Relaxed structures from a DFT study of these cases:
- a single Ir adatom on bare ZrN(100)
- a 2-atom Ir cluster on bare ZrN(100)
- a 3-atom Ir cluster on bare ZrN(100)
- a 4-atom Ir cluster on bare ZrN(100)
- a 5-atom Ir cluster on bare ZrN(100)
- a 6-atom Ir cluster on bare ZrN(100)

They can include metastable forms and reference structures, such as a clean host or a free molecule. Learned potentials proposed many of the starting structures, and made any amorphous part.

A slab (Ir4N52Zr52), relaxed in r2SCAN+rVV10 with the first 52 atoms held:
108
Lattice="11.6696 0 0 0 11.6696 0 0 0 25.4" pbc="T T F"
N 0 0 2
Zr 2.244 0.449 2
N 4.488 0.898 2
Zr 6.732 1.346 2
N 8.977 1.795 2
Zr 11.221 2.244 2
N 1.795 2.693 2
Zr 4.04 3.142 2
N 6.284 3.591 2
Zr 8.528 4.04 2
N 10.772 4.488 2
Zr 1.346 4.937 2
N 3.591 5.386 2
Zr 5.835 5.835 2
N 8.079 6.284 2
Zr 10.323 6.732 2
N 0.898 7.181 2
Zr 3.142 7.63 2
N 5.386 8.079 2
Zr 7.63 8.528 2
N 9.874 8.977 2
Zr 0.449 9.425 2
N 2.693 9.874 2
Zr 4.937 10.323 2
N 7.181 10.772 2
Zr 9.425 11.221 2
Zr 0 0 4.289
N 2.244 0.449 4.289
Zr 4.488 0.898 4.289
N 6.732 1.346 4.289
Zr 8.977 1.795 4.289
N 11.221 2.244 4.289
Zr 1.795 2.693 4.289
N 4.04 3.142 4.289
Zr 6.284 3.591 4.289
N 8.528 4.04 4.289
Zr 10.772 4.488 4.289
N 1.346 4.937 4.289
Zr 3.591 5.386 4.289
N 5.835 5.835 4.289
Zr 8.079 6.284 4.289
N 10.323 6.732 4.289
Zr 0.898 7.181 4.289
N 3.142 7.63 4.289
Zr 5.386 8.079 4.289
N 7.63 8.528 4.289
Zr 9.874 8.977 4.289
N 0.449 9.425 4.289
Zr 2.693 9.874 4.289
N 4.937 10.323 4.289
Zr 7.181 10.772 4.289
N 9.425 11.221 4.289
Zr 4.048 3.14 6.538
Zr 2.239 0.441 6.561
Zr 6.731 1.342 6.57
Zr 11.223 2.244 6.559
N 1.809 2.695 6.6
N 6.292 3.593 6.639
Zr 8.543 4.034 6.555
Zr 1.34 4.943 6.563
Zr 5.828 5.843 6.578
N 8.083 6.27 6.609
Zr 10.328 6.729 6.567
Zr 3.138 7.627 6.569
N 5.372 8.085 6.612
Zr 7.627 8.525 6.604
N 9.881 8.98 6.624
Zr 0.452 9.427 6.566
Zr 4.933 10.326 6.572
N 7.184 10.776 6.624
Zr 9.432 11.23 6.56
N 4.494 0.896 6.684
N 8.97 1.793 6.68
N 10.765 4.496 6.673
N 3.591 5.389 6.683
N 0.896 7.19 6.686
N 2.695 9.867 6.685
N 11.666 11.657 6.675
N 11.18 2.234 8.635
N 2.259 0.385 8.675
N 1.33 5.003 8.676
N 4.099 3.158 8.768
Zr 6.29 3.604 8.783
Zr 8.063 6.312 8.776
Zr 5.415 8.074 8.783
Zr 9.844 8.96 8.782
Zr 7.184 10.75 8.787
N 6.73 1.35 8.92
Zr 8.997 1.794 8.933
Zr 1.86 2.705 8.86
N 8.523 4.048 8.859
Zr 3.578 5.388 8.949
N 5.815 5.826 8.934
N 10.315 6.721 8.901
Zr 0.895 7.175 8.903
N 3.143 7.649 8.874
N 0.446 9.418 8.899
Zr 2.704 9.886 8.9
N 4.946 10.322 8.88
N 9.428 11.207 8.865
Zr 4.481 0.889 8.951
Zr 10.744 4.494 8.974
N 7.626 8.534 8.966
Zr 11.648 11.653 8.976
Ir 11.449 2.287 10.603
Ir 2.201 0.864 10.652
Ir 1.46 4.536 10.652
Ir 1.507 2.634 12.293

A slab (Ir4N52Zr52), relaxed in RPBE with the first 52 atoms held:
108
Lattice="11.6696 0 0 0 11.6696 0 0 0 25.4" pbc="T T F"
N 0 0 2
Zr 2.244 0.449 2
N 4.488 0.898 2
Zr 6.732 1.346 2
N 8.977 1.795 2
Zr 11.221 2.244 2
N 1.795 2.693 2
Zr 4.04 3.142 2
N 6.284 3.591 2
Zr 8.528 4.04 2
N 10.772 4.488 2
Zr 1.346 4.937 2
N 3.591 5.386 2
Zr 5.835 5.835 2
N 8.079 6.284 2
Zr 10.323 6.732 2
N 0.898 7.181 2
Zr 3.142 7.63 2
N 5.386 8.079 2
Zr 7.63 8.528 2
N 9.874 8.977 2
Zr 0.449 9.425 2
N 2.693 9.874 2
Zr 4.937 10.323 2
N 7.181 10.772 2
Zr 9.425 11.221 2
Zr 0 0 4.289
N 2.244 0.449 4.289
Zr 4.488 0.898 4.289
N 6.732 1.346 4.289
Zr 8.977 1.795 4.289
N 11.221 2.244 4.289
Zr 1.795 2.693 4.289
N 4.04 3.142 4.289
Zr 6.284 3.591 4.289
N 8.528 4.04 4.289
Zr 10.772 4.488 4.289
N 1.346 4.937 4.289
Zr 3.591 5.386 4.289
N 5.835 5.835 4.289
Zr 8.079 6.284 4.289
N 10.323 6.732 4.289
Zr 0.898 7.181 4.289
N 3.142 7.63 4.289
Zr 5.386 8.079 4.289
N 7.63 8.528 4.289
Zr 9.874 8.977 4.289
N 0.449 9.425 4.289
Zr 2.693 9.874 4.289
N 4.937 10.323 4.289
Zr 7.181 10.772 4.289
N 9.425 11.221 4.289
Zr 2.219 0.462 6.644
Zr 6.728 1.349 6.579
Zr 11.215 2.248 6.605
Zr 4.04 3.142 6.598
Zr 8.534 4.035 6.605
Zr 1.351 4.935 6.579
Zr 5.86 5.822 6.644
Zr 10.32 6.727 6.575
N 0.897 7.185 6.64
Zr 3.151 7.639 6.62
Zr 7.622 8.513 6.598
N 9.874 8.977 6.641
Zr 0.456 9.441 6.598
Zr 4.928 10.314 6.62
N 7.181 10.768 6.64
Zr 9.429 11.226 6.575
N 11.663 0.001 6.691
N 4.48 0.896 6.672
N 8.967 1.785 6.684
N 1.8 2.702 6.699
N 6.279 3.582 6.699
N 10.782 4.498 6.684
N 3.599 5.388 6.672
N 8.085 6.283 6.691
N 5.393 8.07 6.656
N 2.686 9.883 6.656
N 11.194 2.264 8.75
N 8.554 4.02 8.75
Zr 0.91 7.211 8.816
Zr 9.874 8.977 8.814
Zr 7.169 10.742 8.816
N 2.311 0.404 8.888
Zr 4.504 0.855 8.873
N 6.721 1.328 8.947
N 4.04 3.142 8.919
N 1.358 4.956 8.947
Zr 3.575 5.429 8.872
N 5.768 5.88 8.888
N 10.338 6.755 8.939
Zr 5.376 8.104 8.876
Zr 2.703 9.849 8.876
N 9.411 11.199 8.94
Zr 8.933 1.729 8.993
Zr 1.813 2.734 9.001
Zr 6.266 3.549 9.001
Zr 10.815 4.555 8.993
Zr 8.116 6.321 8.996
N 3.141 7.634 9.015
N 7.64 8.523 8.964
N 0.439 9.431 8.963
N 4.938 10.319 9.015
Zr 11.633 11.633 8.996
Ir 11.004 2.385 10.738
Ir 8.746 3.897 10.738
Ir 1.565 0.9 10.82
Ir 6.517 5.382 10.821

A slab (Ir4N52Zr52), relaxed in PBEsol with the first 52 atoms held:
108
Lattice="11.6696 0 0 0 11.6696 0 0 0 25.4" pbc="T T F"
N 0 0 2
Zr 2.244 0.449 2
N 4.488 0.898 2
Zr 6.732 1.346 2
N 8.977 1.795 2
Zr 11.221 2.244 2
N 1.795 2.693 2
Zr 4.04 3.142 2
N 6.284 3.591 2
Zr 8.528 4.04 2
N 10.772 4.488 2
Zr 1.346 4.937 2
N 3.591 5.386 2
Zr 5.835 5.835 2
N 8.079 6.284 2
Zr 10.323 6.732 2
N 0.898 7.181 2
Zr 3.142 7.63 2
N 5.386 8.079 2
Zr 7.63 8.528 2
N 9.874 8.977 2
Zr 0.449 9.425 2
N 2.693 9.874 2
Zr 4.937 10.323 2
N 7.181 10.772 2
Zr 9.425 11.221 2
Zr 0 0 4.289
N 2.244 0.449 4.289
Zr 4.488 0.898 4.289
N 6.732 1.346 4.289
Zr 8.977 1.795 4.289
N 11.221 2.244 4.289
Zr 1.795 2.693 4.289
N 4.04 3.142 4.289
Zr 6.284 3.591 4.289
N 8.528 4.04 4.289
Zr 10.772 4.488 4.289
N 1.346 4.937 4.289
Zr 3.591 5.386 4.289
N 5.835 5.835 4.289
Zr 8.079 6.284 4.289
N 10.323 6.732 4.289
Zr 0.898 7.181 4.289
N 3.142 7.63 4.289
Zr 5.386 8.079 4.289
N 7.63 8.528 4.289
Zr 9.874 8.977 4.289
N 0.449 9.425 4.289
Zr 2.693 9.874 4.289
N 4.937 10.323 4.289
Zr 7.181 10.772 4.289
N 9.425 11.221 4.289
Zr 6.724 1.344 6.525
Zr 11.216 2.247 6.549
Zr 4.04 3.142 6.541
Zr 8.532 4.036 6.549
Zr 1.355 4.94 6.525
Zr 10.323 6.731 6.52
Zr 7.621 8.512 6.541
Zr 0.458 9.441 6.541
Zr 9.425 11.222 6.52
Zr 2.219 0.461 6.593
N 4.478 0.894 6.612
N 8.964 1.781 6.615
N 1.801 2.706 6.628
N 6.279 3.578 6.628
N 10.784 4.502 6.615
N 3.601 5.39 6.612
Zr 5.86 5.823 6.594
N 8.089 6.286 6.621
N 0.902 7.189 6.583
Zr 3.154 7.64 6.558
N 5.393 8.073 6.601
N 9.874 8.977 6.582
N 2.686 9.88 6.601
Zr 4.925 10.313 6.558
N 7.177 10.764 6.583
N 11.66 11.667 6.621
N 11.181 2.272 8.646
N 8.568 4.011 8.646
Zr 0.91 7.211 8.718
Zr 9.874 8.977 8.716
Zr 7.169 10.742 8.718
N 2.305 0.406 8.798
Zr 4.498 0.856 8.772
N 6.715 1.32 8.834
N 4.04 3.142 8.815
N 1.364 4.964 8.834
Zr 3.581 5.428 8.772
N 5.774 5.878 8.799
N 10.344 6.759 8.828
Zr 5.38 8.101 8.776
N 7.64 8.521 8.849
N 0.439 9.433 8.849
Zr 2.699 9.853 8.776
N 9.405 11.194 8.828
Zr 8.927 1.72 8.865
Zr 1.812 2.753 8.867
Zr 6.267 3.531 8.867
Zr 10.822 4.564 8.865
Zr 8.133 6.326 8.864
N 3.145 7.637 8.891
N 4.934 10.316 8.891
Zr 11.615 11.628 8.864
Ir 1.527 0.925 10.639
Ir 10.996 2.392 10.577
Ir 8.754 3.891 10.578
Ir 6.554 5.357 10.64

A slab (Ir4N52Zr52), relaxed in RPBE with the first 52 atoms held:
108
Lattice="11.6696 0 0 0 11.6696 0 0 0 25.4" pbc="T T F"
N 0 0 2
Zr 2.244 0.449 2
N 4.488 0.898 2
Zr 6.732 1.346 2
N 8.977 1.795 2
Zr 11.221 2.244 2
N 1.795 2.693 2
Zr 4.04 3.142 2
N 6.284 3.591 2
Zr 8.528 4.04 2
N 10.772 4.488 2
Zr 1.346 4.937 2
N 3.591 5.386 2
Zr 5.835 5.835 2
N 8.079 6.284 2
Zr 10.323 6.732 2
N 0.898 7.181 2
Zr 3.142 7.63 2
N 5.386 8.079 2
Zr 7.63 8.528 2
N 9.874 8.977 2
Zr 0.449 9.425 2
N 2.693 9.874 2
Zr 4.937 10.323 2
N 7.181 10.772 2
Zr 9.425 11.221 2
Zr 0 0 4.289
N 2.244 0.449 4.289
Zr 4.488 0.898 4.289
N 6.732 1.346 4.289
Zr 8.977 1.795 4.289
N 11.221 2.244 4.289
Zr 1.795 2.693 4.289
N 4.04 3.142 4.289
Zr 6.284 3.591 4.289
N 8.528 4.04 4.289
Zr 10.772 4.488 4.289
N 1.346 4.937 4.289
Zr 3.591 5.386 4.289
N 5.835 5.835 4.289
Zr 8.079 6.284 4.289
N 10.323 6.732 4.289
Zr 0.898 7.181 4.289
N 3.142 7.63 4.289
Zr 5.386 8.079 4.289
N 7.63 8.528 4.289
Zr 9.874 8.977 4.289
N 0.449 9.425 4.289
Zr 2.693 9.874 4.289
N 4.937 10.323 4.289
Zr 7.181 10.772 4.289
N 9.425 11.221 4.289
Zr 2.24 0.442 6.601
Zr 6.732 1.341 6.603
Zr 11.223 2.244 6.6
N 1.808 2.695 6.635
Zr 4.048 3.141 6.574
Zr 8.54 4.035 6.591
Zr 1.34 4.942 6.603
Zr 5.83 5.844 6.615
N 8.083 6.273 6.634
Zr 10.325 6.73 6.605
Zr 3.14 7.628 6.606
N 5.374 8.085 6.638
Zr 7.627 8.526 6.639
N 9.881 8.979 6.649
Zr 0.451 9.427 6.601
Zr 4.935 10.325 6.61
N 7.184 10.775 6.649
Zr 9.43 11.227 6.597
N 4.493 0.897 6.714
N 8.972 1.793 6.709
N 6.291 3.592 6.665
N 10.767 4.495 6.706
N 3.591 5.389 6.713
N 0.896 7.188 6.718
N 2.695 9.869 6.716
N 11.666 11.658 6.708
N 2.26 0.392 8.747
N 11.179 2.233 8.701
N 1.335 4.997 8.748
N 4.099 3.157 8.834
Zr 6.292 3.605 8.832
Zr 8.061 6.308 8.828
Zr 5.411 8.076 8.836
Zr 9.845 8.959 8.834
Zr 7.184 10.75 8.839
Zr 1.859 2.705 8.922
N 8.52 4.05 8.935
N 9.424 11.204 8.942
Zr 4.492 0.888 9.002
N 6.73 1.35 9.002
Zr 8.985 1.792 8.986
Zr 10.737 4.498 9.034
Zr 3.587 5.393 9.001
N 5.818 5.827 9.017
N 10.312 6.724 8.98
Zr 0.894 7.181 8.958
N 3.144 7.65 8.953
N 7.626 8.532 9.038
N 0.443 9.416 8.979
Zr 2.707 9.881 8.954
N 4.949 10.319 8.959
Zr 11.643 11.646 9.036
Ir 2.202 0.85 10.749
Ir 11.427 2.283 10.69
Ir 1.456 4.548 10.751
Ir 1.481 2.629 12.431

A slab (Ir4N52Zr52), relaxed in PBEsol with the first 52 atoms held:
108
Lattice="11.6696 0 0 0 11.6696 0 0 0 25.4" pbc="T T F"
N 0 0 2
Zr 2.244 0.449 2
N 4.488 0.898 2
Zr 6.732 1.346 2
N 8.977 1.795 2
Zr 11.221 2.244 2
N 1.795 2.693 2
Zr 4.04 3.142 2
N 6.284 3.591 2
Zr 8.528 4.04 2
N 10.772 4.488 2
Zr 1.346 4.937 2
N 3.591 5.386 2
Zr 5.835 5.835 2
N 8.079 6.284 2
Zr 10.323 6.732 2
N 0.898 7.181 2
Zr 3.142 7.63 2
N 5.386 8.079 2
Zr 7.63 8.528 2
N 9.874 8.977 2
Zr 0.449 9.425 2
N 2.693 9.874 2
Zr 4.937 10.323 2
N 7.181 10.772 2
Zr 9.425 11.221 2
Zr 0 0 4.289
N 2.244 0.449 4.289
Zr 4.488 0.898 4.289
N 6.732 1.346 4.289
Zr 8.977 1.795 4.289
N 11.221 2.244 4.289
Zr 1.795 2.693 4.289
N 4.04 3.142 4.289
Zr 6.284 3.591 4.289
N 8.528 4.04 4.289
Zr 10.772 4.488 4.289
N 1.346 4.937 4.289
Zr 3.591 5.386 4.289
N 5.835 5.835 4.289
Zr 8.079 6.284 4.289
N 10.323 6.732 4.289
Zr 0.898 7.181 4.289
N 3.142 7.63 4.289
Zr 5.386 8.079 4.289
N 7.63 8.528 4.289
Zr 9.874 8.977 4.289
N 0.449 9.425 4.289
Zr 2.693 9.874 4.289
N 4.937 10.323 4.289
Zr 7.181 10.772 4.289
N 9.425 11.221 4.289
Zr 6.732 1.342 6.548
Zr 11.226 2.245 6.549
Zr 4.05 3.14 6.522
Zr 8.539 4.035 6.538
Zr 10.327 6.731 6.548
Zr 0.451 9.425 6.547
Zr 9.429 11.228 6.542
Zr 2.238 0.441 6.552
N 4.493 0.895 6.645
N 8.972 1.794 6.64
N 1.81 2.695 6.569
N 6.291 3.592 6.602
N 10.764 4.497 6.639
Zr 1.339 4.943 6.553
N 3.592 5.389 6.645
Zr 5.83 5.841 6.553
N 8.082 6.276 6.58
N 0.897 7.188 6.646
Zr 3.139 7.628 6.55
N 5.377 8.083 6.583
Zr 7.627 8.527 6.562
N 9.878 8.979 6.589
N 2.695 9.868 6.646
Zr 4.934 10.325 6.553
N 7.183 10.775 6.59
N 11.665 11.657 6.641
N 11.175 2.234 8.612
N 2.262 0.386 8.654
N 4.104 3.158 8.747
Zr 6.291 3.603 8.733
N 1.337 5.004 8.655
Zr 8.065 6.304 8.728
Zr 5.406 8.077 8.734
Zr 9.848 8.962 8.732
Zr 7.184 10.753 8.736
Zr 1.869 2.707 8.803
N 8.519 4.053 8.831
Zr 0.894 7.182 8.84
N 3.146 7.651 8.845
Zr 2.705 9.879 8.838
N 4.95 10.317 8.849
N 9.422 11.202 8.835
Zr 4.492 0.89 8.873
N 6.729 1.348 8.877
Zr 8.984 1.792 8.86
Zr 10.735 4.501 8.906
Zr 3.59 5.391 8.872
N 5.82 5.83 8.886
N 10.309 6.725 8.862
N 7.625 8.53 8.9
N 0.441 9.415 8.861
Zr 11.641 11.643 8.907
Ir 11.456 2.289 10.546
Ir 2.177 0.857 10.594
Ir 1.438 4.533 10.595
Ir 1.512 2.635 12.23

A slab (Ir5N52Zr52), relaxed in r2SCAN+rVV10 with the first 52 atoms held:
109
Lattice="11.6696 0 0 0 11.6696 0 0 0 25.4" pbc="T T F"
N 0 0 2
Zr 2.244 0.449 2
N 4.488 0.898 2
Zr 6.732 1.346 2
N 8.977 1.795 2
Zr 11.221 2.244 2
N 1.795 2.693 2
Zr 4.04 3.142 2
N 6.284 3.591 2
Zr 8.528 4.04 2
N 10.772 4.488 2
Zr 1.346 4.937 2
N 3.591 5.386 2
Zr 5.835 5.835 2
N 8.079 6.284 2
Zr 10.323 6.732 2
N 0.898 7.181 2
Zr 3.142 7.63 2
N 5.386 8.079 2
Zr 7.63 8.528 2
N 9.874 8.977 2
Zr 0.449 9.425 2
N 2.693 9.874 2
Zr 4.937 10.323 2
N 7.181 10.772 2
Zr 9.425 11.221 2
Zr 0 0 4.289
N 2.244 0.449 4.289
Zr 4.488 0.898 4.289
N 6.732 1.346 4.289
Zr 8.977 1.795 4.289
N 11.221 2.244 4.289
Zr 1.795 2.693 4.289
N 4.04 3.142 4.289
Zr 6.284 3.591 4.289
N 8.528 4.04 4.289
Zr 10.772 4.488 4.289
N 1.346 4.937 4.289
Zr 3.591 5.386 4.289
N 5.835 5.835 4.289
Zr 8.079 6.284 4.289
N 10.323 6.732 4.289
Zr 0.898 7.181 4.289
N 3.142 7.63 4.289
Zr 5.386 8.079 4.289
N 7.63 8.528 4.289
Zr 9.874 8.977 4.289
N 0.449 9.425 4.289
Zr 2.693 9.874 4.289
N 4.937 10.323 4.289
Zr 7.181 10.772 4.289
N 9.425 11.221 4.289
Zr 6.732 1.347 6.537
Zr 10.316 6.736 6.547
Zr 3.149 7.627 6.547
Zr 2.23 0.459 6.581
Zr 11.235 2.234 6.581
Zr 4.015 3.13 6.558
Zr 8.537 4.036 6.56
N 10.777 4.49 6.65
Zr 1.344 4.9 6.551
N 3.59 5.377 6.631
Zr 5.845 5.837 6.561
N 8.08 6.288 6.645
N 0.898 7.181 6.627
N 5.385 8.074 6.645
Zr 7.62 8.526 6.561
N 9.875 8.986 6.631
Zr 0.451 9.463 6.551
N 2.688 9.873 6.649
Zr 4.928 10.327 6.56
Zr 9.45 11.233 6.558
N 4.486 0.905 6.659
N 8.979 1.788 6.659
N 1.799 2.696 6.706
N 6.271 3.59 6.666
N 7.194 10.773 6.666
N 11.666 11.667 6.705
N 8.483 4.074 8.645
N 4.982 10.288 8.645
N 2.22 0.461 8.732
N 11.245 2.232 8.732
N 6.732 1.347 8.826
Zr 3.576 5.393 8.776
Zr 0.898 7.181 8.762
Zr 9.889 8.97 8.776
Zr 4.564 0.952 8.913
Zr 8.9 1.741 8.913
N 4.036 3.135 8.893
Zr 6.274 3.635 8.891
Zr 10.803 4.594 8.908
N 1.339 4.929 8.891
N 5.808 5.85 8.881
Zr 8.076 6.311 8.883
N 10.328 6.762 8.872
N 3.137 7.601 8.872
Zr 5.389 8.052 8.883
N 7.657 8.513 8.881
N 0.457 9.434 8.891
Zr 2.662 9.768 8.908
Zr 7.191 10.727 8.891
N 9.429 11.227 8.894
Zr 0.02 0.027 9.157
Zr 1.776 2.667 9.156
Ir 8.577 4.026 10.589
Ir 4.888 10.336 10.589
Ir 2.795 0.069 10.677
Ir 10.67 2.623 10.677
Ir 0.897 1.346 11.424

A slab (Ir5N52Zr52), relaxed in r2SCAN+rVV10 with the first 52 atoms held:
109
Lattice="11.6696 0 0 0 11.6696 0 0 0 25.4" pbc="T T F"
N 0 0 2
Zr 2.244 0.449 2
N 4.488 0.898 2
Zr 6.732 1.346 2
N 8.977 1.795 2
Zr 11.221 2.244 2
N 1.795 2.693 2
Zr 4.04 3.142 2
N 6.284 3.591 2
Zr 8.528 4.04 2
N 10.772 4.488 2
Zr 1.346 4.937 2
N 3.591 5.386 2
Zr 5.835 5.835 2
N 8.079 6.284 2
Zr 10.323 6.732 2
N 0.898 7.181 2
Zr 3.142 7.63 2
N 5.386 8.079 2
Zr 7.63 8.528 2
N 9.874 8.977 2
Zr 0.449 9.425 2
N 2.693 9.874 2
Zr 4.937 10.323 2
N 7.181 10.772 2
Zr 9.425 11.221 2
Zr 0 0 4.289
N 2.244 0.449 4.289
Zr 4.488 0.898 4.289
N 6.732 1.346 4.289
Zr 8.977 1.795 4.289
N 11.221 2.244 4.289
Zr 1.795 2.693 4.289
N 4.04 3.142 4.289
Zr 6.284 3.591 4.289
N 8.528 4.04 4.289
Zr 10.772 4.488 4.289
N 1.346 4.937 4.289
Zr 3.591 5.386 4.289
N 5.835 5.835 4.289
Zr 8.079 6.284 4.289
N 10.323 6.732 4.289
Zr 0.898 7.181 4.289
N 3.142 7.63 4.289
Zr 5.386 8.079 4.289
N 7.63 8.528 4.289
Zr 9.874 8.977 4.289
N 0.449 9.425 4.289
Zr 2.693 9.874 4.289
N 4.937 10.323 4.289
Zr 7.181 10.772 4.289
N 9.425 11.221 4.289
Zr 5.82 5.857 6.536
N 0.001 0.009 6.627
Zr 2.263 0.47 6.561
Zr 6.723 1.344 6.601
Zr 11.216 2.253 6.576
Zr 4.031 3.162 6.569
N 6.284 3.598 6.585
Zr 8.539 4.027 6.559
Zr 1.368 4.932 6.585
Zr 10.319 6.718 6.551
N 0.903 7.175 6.636
Zr 3.176 7.606 6.563
Zr 7.603 8.524 6.574
N 9.857 8.974 6.631
Zr 0.446 9.427 6.591
N 2.698 9.872 6.64
Zr 4.944 10.306 6.594
Zr 9.406 11.232 6.568
N 4.487 0.887 6.676
N 8.979 1.783 6.674
N 1.787 2.693 6.677
N 10.788 4.492 6.678
N 3.59 5.397 6.652
N 8.092 6.291 6.668
N 5.382 8.082 6.687
N 7.177 10.763 6.697
N 8.592 4.03 8.643
N 5.908 5.831 8.64
N 6.73 1.292 8.726
N 3.991 3.164 8.658
N 2.235 0.417 8.846
N 10.338 6.747 8.842
Zr 0.886 7.205 8.783
N 3.08 7.658 8.812
Zr 9.892 8.985 8.782
Zr 2.67 9.865 8.79
Zr 0.006 11.64 8.778
N 11.243 2.228 8.881
Zr 1.806 2.697 8.944
Zr 6.278 3.674 8.885
Zr 10.758 4.497 8.94
N 1.33 4.951 8.886
Zr 8.102 6.292 8.935
N 7.625 8.506 8.934
N 0.449 9.421 8.943
N 4.919 10.296 8.899
Zr 7.175 10.765 8.926
N 9.434 11.222 8.888
Zr 4.48 0.88 9.001
Zr 8.989 1.776 9.004
Zr 5.371 7.981 9.097
Zr 3.621 5.429 9.173
Ir 4.163 3.043 10.604
Ir 8.311 4.08 10.591
Ir 6.699 1.798 10.661
Ir 4.689 6.496 11.226
Ir 6.041 4.414 11.544

A slab (Ir5N52Zr52), relaxed in r2SCAN+rVV10 with the first 52 atoms held:
109
Lattice="11.6696 0 0 0 11.6696 0 0 0 25.4" pbc="T T F"
N 0 0 2
Zr 2.244 0.449 2
N 4.488 0.898 2
Zr 6.732 1.346 2
N 8.977 1.795 2
Zr 11.221 2.244 2
N 1.795 2.693 2
Zr 4.04 3.142 2
N 6.284 3.591 2
Zr 8.528 4.04 2
N 10.772 4.488 2
Zr 1.346 4.937 2
N 3.591 5.386 2
Zr 5.835 5.835 2
N 8.079 6.284 2
Zr 10.323 6.732 2
N 0.898 7.181 2
Zr 3.142 7.63 2
N 5.386 8.079 2
Zr 7.63 8.528 2
N 9.874 8.977 2
Zr 0.449 9.425 2
N 2.693 9.874 2
Zr 4.937 10.323 2
N 7.181 10.772 2
Zr 9.425 11.221 2
Zr 0 0 4.289
N 2.244 0.449 4.289
Zr 4.488 0.898 4.289
N 6.732 1.346 4.289
Zr 8.977 1.795 4.289
N 11.221 2.244 4.289
Zr 1.795 2.693 4.289
N 4.04 3.142 4.289
Zr 6.284 3.591 4.289
N 8.528 4.04 4.289
Zr 10.772 4.488 4.289
N 1.346 4.937 4.289
Zr 3.591 5.386 4.289
N 5.835 5.835 4.289
Zr 8.079 6.284 4.289
N 10.323 6.732 4.289
Zr 0.898 7.181 4.289
N 3.142 7.63 4.289
Zr 5.386 8.079 4.289
N 7.63 8.528 4.289
Zr 9.874 8.977 4.289
N 0.449 9.425 4.289
Zr 2.693 9.874 4.289
N 4.937 10.323 4.289
Zr 7.181 10.772 4.289
N 9.425 11.221 4.289
N 11.658 0.001 6.625
Zr 2.244 0.449 6.605
N 4.5 0.896 6.625
Zr 6.738 1.349 6.569
Zr 11.214 2.253 6.564
N 1.797 2.705 6.625
Zr 4.049 3.149 6.564
Zr 8.529 4.024 6.553
Zr 1.344 4.942 6.569
Zr 5.819 5.833 6.553
N 8.079 6.284 6.57
Zr 10.339 6.734 6.553
Zr 3.144 7.625 6.569
Zr 7.629 8.543 6.553
Zr 0.44 9.418 6.564
N 2.692 9.863 6.625
Zr 4.944 10.314 6.564
Zr 9.42 11.218 6.569
N 8.98 1.786 6.69
N 6.279 3.58 6.675
N 10.783 4.484 6.675
N 3.581 5.383 6.69
N 0.907 7.184 6.69
N 5.375 8.084 6.675
N 9.879 8.988 6.675
N 7.178 10.781 6.69
N 8.543 3.982 8.66
N 5.777 5.82 8.66
N 10.38 6.747 8.66
N 7.615 8.585 8.66
Zr 0.03 0.013 8.783
Zr 4.459 0.884 8.782
Zr 1.809 2.663 8.783
Zr 8.079 6.284 8.793
Zr 2.68 9.904 8.783
N 6.724 1.324 8.886
Zr 8.981 1.813 8.925
N 11.237 2.248 8.881
N 4.043 3.126 8.881
N 1.369 4.929 8.886
Zr 3.608 5.382 8.925
Zr 0.88 7.185 8.925
N 3.119 7.638 8.886
N 0.445 9.441 8.881
N 4.921 10.319 8.881
Zr 7.177 10.755 8.925
N 9.434 11.243 8.886
N 2.244 0.449 8.969
Zr 6.274 3.572 8.996
Zr 10.79 4.479 8.996
Zr 5.368 8.088 8.997
Zr 9.884 8.995 8.996
Ir 8.469 4.351 10.619
Ir 6.146 5.894 10.619
Ir 10.012 6.673 10.619
Ir 7.689 8.216 10.619
Ir 8.078 6.284 12.318
